Relaxed surfaces of ZnO (P63mc)

Miller indices refer to the conventional cell with roughly a = 3.2 Å, c = 5.2 Å. A slab's termination, or an adsorbate's site, needn't be the most stable one. Unless it was free, the lattice is the bulk crystal's, which may come from another functional.

A (10-10) slab (12 O and 12 Zn atoms), relaxed in r2SCAN+rVV10:
24
Lattice="3.226 0 0 0 5.1935 0 0 0 28.8402" pbc="T T F"
O 1.613 1.988 6.975
Zn 1.613 0.177 7.305
Zn 0 2.592 7.794
O 0 4.556 7.926
O 0 1.958 9.741
Zn 0 0.001 9.835
Zn 1.613 2.565 10.662
O 1.613 4.543 10.715
O 1.613 1.952 12.542
Zn 1.613 5.175 12.582
Zn 0 2.573 13.471
O 0 4.546 13.502
O 0 1.949 15.338
Zn 0 5.17 15.369
Zn 1.613 2.579 16.258
O 1.613 4.548 16.298
O 1.613 1.946 18.125
Zn 1.613 5.162 18.178
Zn 0 2.598 19.005
O 0 4.554 19.099
O 0 1.96 20.914
Zn 0 5.189 21.047
Zn 1.613 2.774 21.535
O 1.613 4.585 21.865

A (21-30) slab (20 O and 20 Zn atoms), relaxed in r2SCAN+rVV10:
40
Lattice="5.1935 0 0 0 8.5352 0 0 0 23.7956" pbc="T T F"
O 1.956 6.678 6.928
Zn 0.136 6.481 7.223
O 4.544 4.791 7.357
Zn 2.715 5.083 7.537
O 1.954 1.235 8.01
Zn 2.572 7.978 8.222
Zn 0.132 1.09 8.318
O 4.543 7.881 8.33
Zn 5.18 4.204 9.086
O 1.952 4.258 9.114
Zn 2.579 2.414 9.374
O 4.541 2.396 9.467
O 1.955 7.314 10.074
Zn 5.179 7.263 10.146
Zn 2.574 5.505 10.517
O 4.55 5.451 10.514
O 1.947 1.829 11.176
Zn 5.176 1.822 11.253
Zn 2.564 8.528 11.491
O 4.544 8.512 11.517
O 1.948 4.9 12.278
Zn 5.161 4.884 12.305
Zn 2.579 3.055 12.542
O 4.544 3.048 12.62
Zn 5.17 7.908 13.279
O 1.953 7.961 13.282
Zn 2.582 6.149 13.65
O 4.552 6.099 13.721
O 1.944 2.481 14.328
Zn 5.175 2.463 14.421
O 4.549 0.62 14.682
Zn 2.583 0.673 14.71
Zn 2.729 3.787 15.478
O 1.946 5.532 15.465
Zn 5.169 5.434 15.573
O 4.55 3.642 15.785
Zn 0.118 8.329 16.259
O 1.947 0.086 16.439
Zn 2.733 6.931 16.573
O 4.553 6.734 16.868

A (10-10) slab (16 O and 16 Zn atoms), relaxed in r2SCAN+rVV10 with the first 8 atoms held:
32
Lattice="3.226 0 0 0 5.1935 0 0 0 34.4278" pbc="T T F"
Zn 0 0 15.351
O 0 1.973 15.351
Zn 1.613 2.597 16.283
O 1.613 4.57 16.283
Zn 1.613 0 18.145
O 1.613 1.973 18.145
Zn 0 2.597 19.076
O 0 4.57 19.076
O 1.613 1.998 6.975
Zn 1.613 0.186 7.3
Zn 0 2.598 7.796
O 0 4.563 7.921
O 0 1.968 9.745
Zn 0 0.01 9.829
Zn 1.613 2.576 10.668
O 1.613 4.554 10.71
O 1.613 1.966 12.549
Zn 1.613 5.19 12.574
Zn 0 2.588 13.482
O 0 4.561 13.493
O 0 1.964 20.935
Zn 0 5.185 20.946
Zn 1.613 2.593 21.854
O 1.613 4.563 21.879
O 1.613 1.957 23.718
Zn 1.613 5.173 23.76
Zn 0 2.607 24.599
O 0 4.565 24.683
O 0 1.967 26.507
Zn 0 0.002 26.631
Zn 1.613 2.782 27.128
O 1.613 4.595 27.453
